Relaxed surfaces of CoMn2Br6 (Pnnm)

Miller indices refer to the conventional cell with roughly a = 6.5 Å, b = 6.2 Å, c = 11.4 Å. A slab's termination, or an adsorbate's site, needn't be the most stable one. Unless it was free, the lattice is the bulk crystal's, which may come from another functional.

A (013) slab (48 Br, 8 Co and 16 Mn atoms), relaxed in r2SCAN+rVV10:
72
Lattice="6.4476 0 0 0 21.4866 0 0 0 25.776" pbc="T T F"
Br 3.927 3.225 6.821
Br 4.025 10.281 6.783
Br 5.745 13.969 6.82
Br 5.646 21.024 6.783
Br 5.675 6.588 6.895
Br 3.997 17.332 6.894
Mn 5.384 1.643 8.119
Mn 5.506 8.763 8.137
Mn 4.288 12.386 8.118
Mn 4.164 19.506 8.137
Co 4.138 5.228 8.153
Co 5.534 15.971 8.152
Br 2.413 6.827 8.737
Br 0.811 17.57 8.736
Br 0.833 3.194 8.767
Br 2.391 13.937 8.766
Br 0.858 10.395 8.869
Br 2.364 21.138 8.87
Br 4.271 4.377 10.44
Br 5.401 15.12 10.44
Br 5.342 0.751 10.52
Br 4.33 11.495 10.52
Br 5.417 7.976 10.557
Br 4.255 18.719 10.557
Mn 0.081 3.048 11.237
Mn 3.149 6.668 11.246
Mn 3.143 13.792 11.236
Mn 0.074 17.412 11.246
Co 0.044 10.224 11.265
Co 3.18 20.967 11.265
Br 2.205 1.692 12.1
Br 1.025 5.325 12.132
Br 2.151 8.94 12.094
Br 1.019 12.436 12.1
Br 2.199 16.068 12.132
Br 1.073 19.683 12.095
Br 5.423 10.058 13.644
Br 4.248 20.802 13.644
Br 5.429 2.947 13.676
Br 4.296 6.443 13.682
Br 4.243 13.691 13.676
Br 5.375 17.186 13.681
Mn 3.304 1.591 14.54
Co 6.403 5.159 14.511
Mn 3.298 8.715 14.53
Mn 6.367 12.335 14.539
Co 3.268 15.902 14.511
Mn 6.373 19.458 14.53
Br 1.031 7.407 15.219
Br 2.192 18.15 15.219
Br 1.047 0.263 15.336
Br 2.117 3.888 15.256
Br 2.177 11.006 15.336
Br 1.106 14.632 15.256
Br 5.589 4.988 16.907
Br 4.083 15.732 16.906
Br 4.057 1.446 17.01
Br 4.035 8.556 17.039
Br 5.614 12.189 17.009
Br 5.637 19.3 17.04
Mn 0.941 6.62 17.639
Co 2.31 10.155 17.623
Mn 2.283 17.363 17.639
Co 0.914 20.898 17.624
Mn 2.16 2.997 17.658
Mn 1.063 13.74 17.657
Br 0.773 8.795 18.881
Br 2.451 19.538 18.882
Br 0.703 1.414 18.955
Br 2.423 5.102 18.993
Br 2.521 12.158 18.955
Br 0.801 15.846 18.993

A (103) slab (48 Br, 8 Co and 16 Mn atoms), relaxed in r2SCAN+rVV10 with the first 24 atoms held:
72
Lattice="6.0602 0 0 0 22.4788 0 0 0 26.4624" pbc="T T F"
Co 0 0 11.589
Mn 3.03 3.746 11.589
Mn 0 7.493 11.588
Co 3.03 11.239 11.589
Mn 0 14.986 11.589
Mn 3.03 18.733 11.588
Br 1.561 1.854 12.687
Br 1.609 9.409 12.661
Br 1.469 13.094 12.687
Br 1.421 20.648 12.661
Br 1.421 5.608 12.753
Br 1.609 16.847 12.753
Br 4.451 11.18 13.71
Br 4.639 22.419 13.71
Br 4.499 3.694 13.776
Br 4.639 7.379 13.802
Br 4.591 14.933 13.776
Br 4.451 18.618 13.802
Mn 3.03 1.802 14.873
Co 0 5.548 14.874
Mn 3.03 9.294 14.874
Mn 0 13.041 14.873
Co 3.03 16.788 14.874
Mn 0 20.534 14.874
Br 5.001 3.231 6.933
Br 4.007 6.825 6.939
Br 4.961 10.666 6.875
Br 4.09 14.471 6.933
Br 5.083 18.064 6.939
Br 4.129 21.906 6.875
Mn 5.348 1.145 8.27
Co 3.842 4.847 8.297
Mn 5.218 8.601 8.254
Mn 3.742 12.384 8.27
Co 5.248 16.086 8.297
Mn 3.873 19.84 8.254
Br 1.862 3.855 9.209
Br 1.168 15.094 9.209
Br 1.213 7.603 9.256
Br 1.817 18.842 9.256
Br 1.27 0.09 9.356
Br 1.76 11.329 9.356
Br 4.66 5.477 10.5
Br 4.43 16.716 10.5
Br 4.517 1.738 10.587
Br 4.415 9.276 10.567
Br 4.573 12.977 10.587
Br 4.676 20.516 10.567
Br 1.543 3.81 15.875
Br 1.384 7.511 15.895
Br 1.487 15.05 15.875
Br 1.646 18.75 15.895
Br 1.4 0.071 15.962
Br 1.63 11.311 15.962
Br 4.79 5.459 17.107
Br 4.3 16.698 17.107
Br 4.243 9.185 17.206
Br 4.847 20.424 17.206
Br 4.198 1.694 17.253
Br 4.892 12.933 17.253
Co 2.218 0.701 18.165
Mn 0.712 4.403 18.193
Mn 2.187 8.187 18.209
Co 0.812 11.94 18.165
Mn 2.318 15.643 18.193
Mn 0.843 19.426 18.209
Br 1.06 2.317 19.529
Br 0.977 9.963 19.524
Br 1.97 13.556 19.529
Br 2.053 21.202 19.524
Br 1.931 6.121 19.588
Br 1.099 17.361 19.588

A (100) slab (24 Br, 4 Co and 8 Mn atoms), relaxed in r2SCAN+rVV10 with the first 12 atoms held:
36
Lattice="6.0602 0 0 0 11.4519 0 0 0 26.0889" pbc="T T F"
Mn 3.03 1.908 11.433
Co 3.03 5.726 11.433
Mn 3.03 9.544 11.433
Br 4.499 0 12.501
Br 4.451 3.871 12.462
Br 4.451 7.581 12.462
Br 1.421 1.855 13.627
Br 1.469 5.726 13.588
Br 1.421 9.597 13.627
Co 0 0 14.656
Mn 0 3.818 14.656
Mn 0 7.634 14.656
Br 0.932 5.726 6.944
Br 1.042 1.844 7.028
Br 1.042 9.608 7.028
Co 0.099 0 8.356
Mn 0.031 3.797 8.365
Mn 0.031 7.655 8.365
Br 4.466 1.852 9.175
Br 4.386 5.726 9.24
Br 4.466 9.6 9.175
Br 1.476 0 10.438
Br 1.541 3.855 10.471
Br 1.541 7.597 10.471
Br 4.571 1.871 15.617
Br 4.571 9.581 15.617
Br 4.506 5.726 15.651
Br 1.356 0 16.849
Br 1.435 3.874 16.914
Br 1.435 7.578 16.914
Mn 3.061 1.929 17.724
Co 3.129 5.726 17.732
Mn 3.061 9.523 17.724
Br 3.962 0 19.145
Br 4.073 3.883 19.061
Br 4.073 7.569 19.061

A (123) slab (60 Br, 10 Co and 20 Mn atoms), relaxed in r2SCAN+rVV10 with the first 24 atoms held:
90
Lattice="14.2483 0 0 -3.2578 14.1007 0 0 0 24.1011" pbc="T T F"
Br 4.243 2.54 10.226
Br -1.536 7.299 10.217
Br 6.877 11.913 10.28
Br 7.428 3.561 11.648
Br 1.536 8.289 11.594
Br 10.369 1.338 11.733
Br -1.287 10.66 11.715
Br 9.949 12.902 11.657
Br 4.534 5.951 11.796
Mn 5.835 1.501 12.05
Co 10.042 3.85 12.051
Mn 0 6.2 12.051
Mn 4.206 8.551 12.05
Co 8.413 10.901 12.051
Mn -1.629 13.25 12.051
Br 1.302 1.749 12.306
Br 9.714 6.363 12.368
Br 6.877 8.899 12.444
Br 3.864 11.142 12.386
Br 12.656 4.14 12.453
Br 1.042 13.513 12.507
Br 9.949 9.889 13.822
Br 7.371 0.401 13.884
Br 1.592 5.161 13.875
Br 4.5 0.026 6.701
Br 12.886 4.776 6.677
Br 6.899 9.253 6.693
Br 10.328 7.644 7.327
Br 4.529 12.428 7.322
Br 1.953 2.945 7.417
Br 7.086 2.729 7.539
Br 9.667 12.219 7.534
Br 10.47 0.932 7.714
Br 4.632 5.658 7.691
Br 1.272 7.662 7.697
Co 6.618 0.376 7.832
Mn 0.874 5.192 7.822
Mn 9.119 9.798 7.789
Br -1.26 10.292 7.847
Mn 11.798 3.005 8.008
Mn 0.081 12.375 8.01
Co 5.893 7.641 8.138
Mn 6.076 4.224 9.392
Mn 8.659 13.679 9.429
Br 13.39 1.833 9.534
Br 10.305 4.353 9.531
Br 7.472 6.506 9.531
Co 0.2 9.04 9.501
Br 4.456 9.039 9.451
Br 1.672 11.178 9.512
Br -1.357 13.826 9.48
Mn 4.283 11.684 9.845
Co 1.679 2.3 9.864
Mn 10.111 6.988 9.853
Br 7.126 0.163 10.198
Br 1.333 4.811 10.275
Br 9.666 9.574 10.259
Br 4.502 2.89 13.826
Br 7.16 12.228 13.842
Br -1.291 7.538 13.903
Mn 9.972 0.713 14.248
Co 4.156 5.401 14.237
Mn -1.705 10.117 14.256
Br 12.612 1.195 14.57
Br 9.779 3.348 14.57
Br 6.693 5.868 14.568
Br 3.935 7.976 14.621
Br 0.906 10.624 14.59
Co 2.378 12.762 14.6
Mn -0.24 3.476 14.709
Mn 8.167 8.123 14.672
Br -1.879 12.762 14.65
Co 14.191 0.06 15.963
Mn 8.286 4.696 16.093
Mn 2.497 9.426 16.092
Mn 4.961 2.508 16.279
Co -0.782 7.325 16.269
Br 3.837 11.51 16.254
Mn 7.707 12.003 16.312
Br 4.564 0.039 16.404
Br 1.203 2.043 16.41
Br 9.613 6.769 16.387
Br 12.998 4.972 16.562
Br 7.159 9.582 16.567
Br 3.882 4.755 16.685
Br 9.755 0.056 16.774
Br -1.952 9.374 16.779
Br 7.198 2.925 17.424
Br 1.335 7.675 17.4
Br 9.927 12.548 17.409

A (110) slab (36 Br, 6 Co and 12 Mn atoms), relaxed in r2SCAN+rVV10:
54
Lattice="8.8486 0 0 0 11.4519 0 0 0 26.7167" pbc="T T F"
Br 8.717 0 7.149
Br 8.681 3.873 7.207
Br 8.681 7.578 7.207
Br 5.752 1.843 8.443
Br 5.776 5.726 8.373
Br 5.752 9.609 8.443
Mn 8.52 1.908 8.848
Mn 8.52 9.544 8.848
Co 8.594 5.726 8.859
Br 2.45 1.859 9.119
Mn 4.168 3.82 9.118
Br 2.381 5.726 9.133
Mn 4.168 7.632 9.118
Br 2.45 9.593 9.119
Co 4.153 0 9.158
Br 8.337 3.861 10.684
Br 8.337 7.591 10.684
Br 8.35 0 10.759
Br 4.716 0 11.577
Br 4.717 3.877 11.638
Br 4.717 7.575 11.638
Br 1.744 1.859 12.977
Br 1.805 5.726 12.957
Br 1.744 9.593 12.977
Co 0 0 13.358
Mn 4.424 1.915 13.358
Mn 0 3.817 13.358
Co 4.424 5.726 13.358
Mn 0 7.635 13.358
Mn 4.424 9.537 13.358
Br 7.105 1.859 13.74
Br 7.105 9.593 13.74
Br 7.043 5.726 13.76
Br 4.133 0 15.14
Br 4.132 3.877 15.079
Br 4.132 7.575 15.079
Br 0.499 0 15.958
Br 0.511 3.861 16.032
Br 0.511 7.591 16.032
Co 4.696 0 17.559
Br 6.398 1.859 17.598
Mn 4.681 3.82 17.598
Br 6.468 5.726 17.584
Mn 4.681 7.632 17.598
Br 6.398 9.593 17.598
Mn 0.328 1.908 17.868
Co 0.254 5.726 17.858
Mn 0.328 9.544 17.868
Br 3.097 1.843 18.274
Br 3.073 5.726 18.344
Br 3.097 9.609 18.274
Br 0.168 3.873 19.51
Br 0.168 7.578 19.51
Br 0.131 0 19.568

A (010) slab (24 Br, 4 Co and 8 Mn atoms), relaxed in r2SCAN+rVV10:
36
Lattice="6.4476 0 0 0 11.4519 0 0 0 26.3087" pbc="T T F"
Br 0.769 1.843 7.144
Br 0.669 5.726 7.087
Br 0.769 9.609 7.144
Co 0.219 0 8.681
Mn 0.155 3.8 8.691
Mn 0.155 7.652 8.691
Br 5.378 1.851 10.004
Br 5.378 9.601 10.004
Br 5.319 5.726 10.06
Br 2.222 0 10.182
Br 2.273 3.851 10.205
Br 2.273 7.601 10.205
Co 3.299 5.726 11.646
Mn 3.301 1.905 11.674
Mn 3.301 9.546 11.674
Br 4.276 3.865 13.096
Br 1.104 5.726 13.137
Br 4.276 7.587 13.096
Br 4.328 0 13.172
Br 1.053 1.861 13.213
Br 1.053 9.591 13.213
Mn 0.077 3.821 14.635
Mn 0.077 7.631 14.635
Co 0.075 0 14.663
Br 5.496 1.875 16.103
Br 5.446 5.726 16.126
Br 5.496 9.577 16.103
Br 2.095 0 16.247
Br 2.153 3.875 16.306
Br 2.153 7.577 16.306
Mn 3.378 1.926 17.618
Co 3.443 5.726 17.628
Mn 3.378 9.526 17.618
Br 3.892 0 19.222
Br 3.994 3.883 19.164
Br 3.994 7.569 19.164
